Relaxed surfaces of BaTi2As2O (P4/mmm)

Miller indices refer to the conventional cell with roughly a = 4.1 Å, c = 7.4 Å. A slab's termination, or an adsorbate's site, needn't be the most stable one. Unless it was free, the lattice is the bulk crystal's, which may come from another functional.

A (001) slab (16 As, 8 Ba, 8 O and 16 Ti atoms), relaxed in r2SCAN:
48
Lattice="8.0865 0 0 0 8.0865 0 0 0 30.5922" pbc="T T F"
Ba 4.043 0 8.466
Ba 0 4.043 8.466
As 2.022 2.022 9.813
As 6.065 2.022 9.831
As 2.022 6.065 9.831
As 6.065 6.065 9.813
O 4.043 0 11.548
O 0 4.043 11.548
Ti 2.009 0.025 11.617
Ti 0.025 2.009 11.617
Ti 4.019 2.035 11.617
Ti 2.035 4.019 11.617
Ti 6.052 4.068 11.617
Ti 4.068 6.052 11.617
Ti 8.062 6.078 11.617
Ti 6.078 8.062 11.617
O 0 0 11.672
O 4.043 4.043 11.672
As 2.022 2.022 13.396
As 6.065 2.022 13.378
As 2.022 6.065 13.378
As 6.065 6.065 13.396
Ba 0 0 15.273
Ba 4.043 0 15.319
Ba 0 4.043 15.319
Ba 4.043 4.043 15.273
As 2.022 2.022 17.196
As 6.065 2.022 17.214
As 2.022 6.065 17.214
As 6.065 6.065 17.196
O 4.043 0 18.92
O 0 4.043 18.92
O 0 0 19.045
Ti 2.035 0.025 18.976
Ti 0.025 2.035 18.976
Ti 4.019 2.009 18.976
Ti 2.009 4.019 18.976
O 4.043 4.043 19.045
Ti 6.078 4.068 18.976
Ti 4.068 6.078 18.976
Ti 8.062 6.052 18.976
Ti 6.052 8.062 18.976
As 2.022 2.022 20.78
As 6.065 2.022 20.761
As 2.022 6.065 20.761
As 6.065 6.065 20.78
Ba 0 0 22.127
Ba 4.043 4.043 22.127

A (001) slab (16 As, 8 Ba, 8 O and 16 Ti atoms), relaxed in r2SCAN with the first 24 atoms held:
48
Lattice="8.0865 0 0 0 8.0865 0 0 0 28.6871" pbc="T T F"
As 2.022 2.022 11.486
As 6.065 2.022 11.463
As 2.022 6.065 11.463
As 6.065 6.065 11.486
Ba 0 0 13.391
Ba 4.043 0 13.391
Ba 0 4.043 13.391
Ba 4.043 4.043 13.391
As 2.022 2.022 15.296
As 6.065 2.022 15.319
As 2.022 6.065 15.319
As 6.065 6.065 15.296
O 0 0 17.089
Ti 2.022 0.025 17.089
O 4.043 0 17.089
Ti 0.025 2.022 17.089
Ti 4.018 2.022 17.089
O 0 4.043 17.089
Ti 2.022 4.018 17.089
O 4.043 4.043 17.089
Ti 6.065 4.068 17.089
Ti 4.068 6.065 17.089
Ti 8.061 6.065 17.089
Ti 6.065 8.061 17.089
As 2.022 2.022 8.002
As 6.065 2.022 8.001
As 2.022 6.065 8.001
As 6.065 6.065 8.002
Ti 2.022 0 9.617
Ti 6.065 0 9.617
Ti 0 2.022 9.617
Ti 4.043 2.022 9.617
Ti 2.022 4.043 9.617
Ti 6.065 4.043 9.617
Ti 0 6.065 9.617
Ti 4.043 6.065 9.617
O 0 0 9.743
O 4.043 0 9.743
O 0 4.043 9.743
O 4.043 4.043 9.743
As 2.022 2.022 18.902
As 6.065 2.022 18.902
As 2.022 6.065 18.902
As 6.065 6.065 18.902
Ba 0 0 20.382
Ba 4.043 0 20.382
Ba 0 4.043 20.382
Ba 4.043 4.043 20.382
